Relaxed structures: I-42m Cu2ZnGeS4(110) on Fm-3m Mg2Sn(110)

3 cells of Cu2ZnGeS4(110) on 4 of Mg2Sn(110), with [1-11] along [001]; the film is strained by +4.5% and +4.0% in the plane and −2.9% along its normal. The learned potential PET-MAD placed the film on the substrate, for up to three pairs of terminations. DFT then relaxed up to 6 Å on each side of the interface, with the rest of the substrate held and the rest of the film rigid, and the same atoms of each slab alone.

The interface (36 Cu, 18 Ge, 80 Mg, 72 S, 40 Sn and 18 Zn atoms), relaxed in r2SCAN+rVV10:
264
Lattice="0 6.7374 0 -19.0563 0 0 0 0 60.48" pbc="T T F"
Sn -16.672 3.37 7.785
Sn -11.908 3.37 7.785
Sn -7.144 3.37 7.785
Sn -2.38 3.37 7.785
Mg -19.053 1.825 8.069
Mg -14.29 1.825 8.069
Mg -9.525 1.825 8.069
Mg -4.761 1.825 8.069
Mg -19.053 4.908 8.071
Mg -14.289 4.908 8.071
Mg -9.525 4.908 8.071
Mg -4.761 4.908 8.071
Sn -14.294 0 10.28
Sn -9.53 0 10.28
Sn -4.766 0 10.28
Sn -0.001 0 10.28
Mg -16.674 1.732 10.253
Mg -11.91 1.732 10.253
Mg -7.146 1.732 10.253
Mg -2.381 1.732 10.253
Mg -16.672 5.004 10.25
Mg -11.908 5.004 10.25
Mg -7.143 5.004 10.25
Mg -2.379 5.004 10.25
Mg -14.292 1.684 12.676
Mg -9.528 1.684 12.676
Mg -4.764 1.684 12.676
Mg 0 1.684 12.676
Sn -16.674 3.369 12.676
Sn -11.91 3.369 12.676
Sn -7.146 3.369 12.676
Sn -2.382 3.369 12.676
Mg -14.292 5.053 12.676
Mg -9.528 5.053 12.676
Mg -4.764 5.053 12.676
Mg 0 5.053 12.676
Sn -14.292 0 15.058
Sn -9.528 0 15.058
Sn -4.764 0 15.058
Sn 0 0 15.058
Mg -16.674 1.684 15.058
Mg -11.91 1.684 15.058
Mg -7.146 1.684 15.058
Mg -2.382 1.684 15.058
Mg -16.674 5.053 15.058
Mg -11.91 5.053 15.058
Mg -7.146 5.053 15.058
Mg -2.382 5.053 15.058
Mg -14.292 1.684 17.44
Mg -9.528 1.684 17.44
Mg -4.764 1.684 17.44
Mg 0 1.684 17.44
Sn -16.674 3.369 17.44
Sn -11.91 3.369 17.44
Sn -7.146 3.369 17.44
Sn -2.382 3.369 17.44
Mg -14.292 5.053 17.44
Mg -9.528 5.053 17.44
Mg -4.764 5.053 17.44
Mg 0 5.053 17.44
Sn -14.292 0 19.822
Sn -9.528 0 19.822
Sn -4.764 0 19.822
Sn 0 0 19.822
Mg -16.674 1.684 19.822
Mg -11.91 1.684 19.822
Mg -7.146 1.684 19.822
Mg -2.382 1.684 19.822
Mg -16.674 5.053 19.822
Mg -11.91 5.053 19.822
Mg -7.146 5.053 19.822
Mg -2.382 5.053 19.822
Mg -14.292 1.684 22.204
Mg -9.528 1.684 22.204
Mg -4.764 1.684 22.204
Mg 0 1.684 22.204
Sn -16.674 3.369 22.204
Sn -11.91 3.369 22.204
Sn -7.146 3.369 22.204
Sn -2.382 3.369 22.204
Mg -14.292 5.053 22.204
Mg -9.528 5.053 22.204
Mg -4.764 5.053 22.204
Mg 0 5.053 22.204
Sn -14.292 0 24.586
Sn -9.528 0 24.586
Sn -4.764 0 24.586
Sn 0 0 24.586
Mg -16.674 1.684 24.586
Mg -11.91 1.684 24.586
Mg -7.146 1.684 24.586
Mg -2.382 1.684 24.586
Mg -16.674 5.053 24.586
Mg -11.91 5.053 24.586
Mg -7.146 5.053 24.586
Mg -2.382 5.053 24.586
Mg -19.012 1.758 26.939
Sn -11.917 3.345 26.927
Sn -7.145 3.341 26.949
Sn -2.404 3.385 26.882
Mg -9.529 1.615 27.012
Mg -4.792 1.699 27.009
Sn -16.628 3.382 27.006
Mg -19.037 5.039 26.965
Mg -9.564 4.985 26.99
Mg -4.799 5.012 26.954
Mg -14.318 1.704 27.119
Mg -14.169 5.102 27.148
Mg -16.66 5.419 29.1
Sn -0.08 0.051 29.198
Mg -11.813 1.524 29.178
Mg -2.365 1.598 29.173
Mg -7.273 1.502 29.342
Mg -2.495 4.968 29.302
Sn -9.485 6.58 29.289
Sn -4.79 6.707 29.439
Mg -7.138 4.907 29.474
Sn -14.357 0.162 29.763
Mg -17.018 1.802 30.236
Mg -11.593 5.317 30.592
S -17.876 4.266 30.89
S -2.373 3.119 31.04
Cu -4.573 2.141 31.075
Cu -14.12 2.349 31.116
S -11.877 2.956 31.095
S -6.767 3.059 31.093
Cu -0.818 5.224 31.296
Ge -4.115 0.091 32.502
Zn -13.918 6.352 32.468
Zn -1.041 1.995 32.648
S -14.74 3.888 32.644
Ge -10.444 1.808 32.665
S -17.728 1.687 32.762
S -11.59 6.399 32.777
S -1.799 6.535 32.786
Ge -16.956 3.813 32.876
Zn -6.841 4.394 32.943
S -4.622 4.69 32.909
S -5.024 1.076 34.447
S -14.669 0.68 34.492
Cu -13.797 2.844 34.474
S -11.509 2.955 34.464
S -17.791 5.134 34.494
Cu -10.724 5.103 34.453
Cu -1.042 5.231 34.517
S -8.272 5.27 34.495
Cu -16.945 0.529 34.568
S -1.857 3.078 34.583
Cu -4.163 3.196 34.624
Cu -7.154 0.502 34.881
S -8.225 1.931 36.246
Zn -4.259 6.457 36.217
S -17.841 1.779 36.307
Zn -10.72 1.817 36.271
Ge -1.073 1.86 36.311
S -14.557 4.117 36.287
Ge -7.436 4.097 36.31
Ge -13.813 6.298 36.283
S -11.515 6.285 36.306
S -1.85 6.438 36.314
Zn -16.936 4.016 36.367
S -5.16 4.202 36.397
Cu -16.957 0.68 38.11
Cu -7.43 0.684 38.109
S -14.633 0.763 38.066
Cu -13.782 2.93 38.109
Cu -4.253 2.926 38.11
S -1.929 3.009 38.066
Cu -10.605 5.171 38.11
Cu -1.078 5.176 38.109
S -8.281 5.255 38.066
S -5.105 0.761 38.155
S -11.457 3.007 38.155
S -17.809 5.253 38.155
Ge -10.633 1.839 39.918
S -8.329 1.823 39.917
Zn -1.099 1.83 39.917
S -17.739 1.905 39.915
Ge -16.985 4.085 39.918
S -14.682 4.069 39.917
Zn -7.451 4.075 39.917
S -5.035 4.151 39.915
Zn -13.803 6.321 39.917
Ge -4.281 6.331 39.918
S -1.977 6.315 39.917
S -11.387 6.397 39.915
Cu -16.958 0.684 41.721
Cu -7.429 0.68 41.722
S -5.105 0.763 41.678
Cu -13.781 2.926 41.722
Cu -4.254 2.93 41.721
S -11.457 3.009 41.678
Cu -10.606 5.176 41.721
Cu -1.077 5.171 41.722
S -17.809 5.255 41.678
S -14.633 0.761 41.767
S -1.929 3.007 41.767
S -8.281 5.253 41.767
S -17.858 1.823 43.529
Zn -10.627 1.83 43.529
Ge -1.105 1.839 43.53
S -8.211 1.905 43.527
Zn -16.979 4.075 43.529
Ge -7.457 4.085 43.53
S -5.153 4.069 43.529
S -14.563 4.151 43.527
Ge -13.809 6.331 43.53
S -11.505 6.315 43.529
Zn -4.275 6.321 43.529
S -1.859 6.397 43.527
Cu -16.957 0.68 45.334
Cu -7.43 0.684 45.333
S -14.633 0.763 45.29
Cu -13.782 2.93 45.333
Cu -4.253 2.926 45.334
S -1.929 3.009 45.29
Cu -10.605 5.171 45.334
Cu -1.078 5.176 45.333
S -8.281 5.255 45.29
S -5.105 0.761 45.38
S -11.457 3.007 45.38
S -17.809 5.253 45.38
Ge -10.633 1.839 47.142
S -8.329 1.823 47.141
Zn -1.099 1.83 47.141
S -17.739 1.905 47.139
Ge -16.985 4.085 47.142
S -14.682 4.069 47.141
Zn -7.451 4.075 47.141
S -5.035 4.151 47.139
Zn -13.803 6.321 47.141
Ge -4.281 6.331 47.142
S -1.977 6.315 47.141
S -11.387 6.397 47.139
S -5.123 0.768 48.905
S -11.475 3.014 48.905
S -17.827 5.26 48.905
Cu -16.928 0.676 48.96
S -14.618 0.738 48.993
Cu -7.498 0.689 49.002
Cu -13.85 2.935 49.002
Cu -4.224 2.922 48.96
S -1.914 2.984 48.993
Cu -10.576 5.168 48.96
S -8.266 5.23 48.993
Cu -1.146 5.181 49.002
Zn -10.35 1.624 50.369
Zn -16.703 3.87 50.369
Zn -3.998 6.116 50.369
S -17.944 1.915 50.687
S -5.24 4.16 50.687
S -11.592 6.406 50.687
Ge -1.255 1.821 50.862
S -8.143 1.852 50.881
S -14.496 4.098 50.881
Ge -7.607 4.066 50.862
Ge -13.96 6.312 50.862
S -1.791 6.344 50.881
Cu -16.431 1.023 51.87
Cu -3.727 3.269 51.87
Cu -10.079 5.515 51.87
S -14.554 0.531 52.699
S -1.85 2.777 52.699
S -8.202 5.023 52.699

The strained slab of I-42m Cu2ZnGeS4(110) alone (36 Cu, 18 Ge, 72 S and 18 Zn atoms), relaxed in r2SCAN+rVV10:
144
Lattice="0 6.7374 0 -19.0563 0 0 0 0 35.84" pbc="T T F"
S -5.028 0.51 6.942
S -11.38 2.756 6.941
S -17.733 5.003 6.943
Cu -6.904 1.005 7.774
Cu -13.256 3.251 7.774
Cu -0.552 5.496 7.773
S -17.676 1.833 8.76
Ge -10.784 1.801 8.78
Ge -17.136 4.047 8.78
S -4.971 4.079 8.76
S -11.323 6.325 8.76
Ge -4.432 6.293 8.78
S -8.418 1.896 8.958
S -14.77 4.142 8.958
S -2.066 6.388 8.958
Zn -0.824 1.608 9.286
Zn -7.176 3.854 9.286
Zn -13.528 6.1 9.286
Cu -17.021 0.667 10.634
S -5.093 0.721 10.646
Cu -4.317 2.913 10.634
S -11.445 2.967 10.646
S -17.797 5.213 10.646
Cu -10.669 5.159 10.634
Cu -7.403 0.66 10.686
Cu -13.755 2.906 10.687
Cu -1.051 5.152 10.686
S -14.649 0.751 10.751
S -1.945 2.996 10.751
S -8.297 5.242 10.751
S -17.862 1.798 12.493
Zn -10.629 1.813 12.492
Ge -1.108 1.828 12.524
S -8.207 1.896 12.509
S -5.158 4.044 12.493
Zn -16.981 4.059 12.492
S -14.559 4.142 12.509
Ge -7.46 4.073 12.524
Ge -13.812 6.319 12.524
S -11.51 6.29 12.493
Zn -4.277 6.305 12.492
S -1.855 6.388 12.509
Cu -16.967 0.668 14.31
Cu -7.441 0.672 14.309
S -14.644 0.752 14.266
Cu -13.793 2.918 14.309
Cu -4.263 2.914 14.31
S -1.939 2.998 14.266
Cu -10.615 5.16 14.31
S -8.292 5.243 14.266
Cu -1.088 5.164 14.309
S -5.115 0.749 14.355
S -11.468 2.995 14.355
S -17.82 5.241 14.355
Ge -10.644 1.828 16.118
S -8.34 1.812 16.117
Zn -1.109 1.818 16.117
S -17.75 1.894 16.115
Ge -16.996 4.073 16.118
S -14.692 4.057 16.117
Zn -7.461 4.064 16.117
S -5.046 4.14 16.115
Zn -13.813 6.31 16.117
Ge -4.292 6.319 16.118
S -1.988 6.303 16.117
S -11.398 6.385 16.115
Cu -16.969 0.672 17.921
Cu -7.439 0.668 17.922
S -5.115 0.752 17.878
Cu -13.791 2.914 17.922
Cu -4.264 2.918 17.921
S -11.468 2.998 17.878
S -17.82 5.243 17.878
Cu -10.617 5.164 17.921
Cu -1.087 5.16 17.922
S -14.644 0.749 17.967
S -1.939 2.995 17.967
S -8.291 5.241 17.967
S -17.868 1.812 19.729
Zn -10.637 1.818 19.729
Ge -1.116 1.828 19.73
S -8.222 1.894 19.727
Zn -16.99 4.064 19.729
S -14.574 4.14 19.727
Ge -7.468 4.073 19.73
S -5.164 4.057 19.729
Ge -13.82 6.319 19.73
S -11.516 6.303 19.729
Zn -4.285 6.31 19.729
S -1.87 6.385 19.727
Cu -16.967 0.668 21.534
Cu -7.441 0.672 21.533
S -14.644 0.752 21.49
Cu -13.793 2.918 21.533
Cu -4.263 2.914 21.534
S -1.939 2.998 21.49
Cu -10.615 5.16 21.534
S -8.292 5.243 21.49
Cu -1.088 5.164 21.533
S -5.115 0.749 21.579
S -11.468 2.995 21.579
S -17.82 5.241 21.579
Ge -10.644 1.828 23.342
S -8.34 1.812 23.341
Zn -1.109 1.818 23.341
S -17.75 1.894 23.339
Ge -16.996 4.073 23.342
S -14.692 4.057 23.341
Zn -7.461 4.064 23.341
S -5.046 4.14 23.339
Zn -13.813 6.31 23.341
Ge -4.292 6.319 23.342
S -1.988 6.303 23.341
S -11.398 6.385 23.339
S -5.133 0.757 25.105
S -11.485 3.003 25.105
S -17.837 5.248 25.105
Cu -16.939 0.665 25.16
S -14.629 0.726 25.193
Cu -7.508 0.678 25.202
Cu -13.86 2.924 25.202
Cu -4.234 2.91 25.16
S -1.925 2.972 25.193
Cu -10.587 5.156 25.16
S -8.277 5.218 25.193
Cu -1.156 5.17 25.202
Zn -10.361 1.612 26.569
Zn -16.713 3.858 26.569
Zn -4.009 6.104 26.569
S -17.955 1.903 26.887
S -5.251 4.149 26.887
S -11.603 6.395 26.887
S -8.154 1.84 27.081
Ge -1.266 1.809 27.062
S -14.506 4.086 27.081
Ge -7.618 4.055 27.062
Ge -13.97 6.301 27.062
S -1.802 6.332 27.081
Cu -16.442 1.012 28.07
Cu -3.737 3.257 28.07
Cu -10.089 5.503 28.07
S -14.564 0.519 28.899
S -1.86 2.765 28.899
S -8.212 5.011 28.899
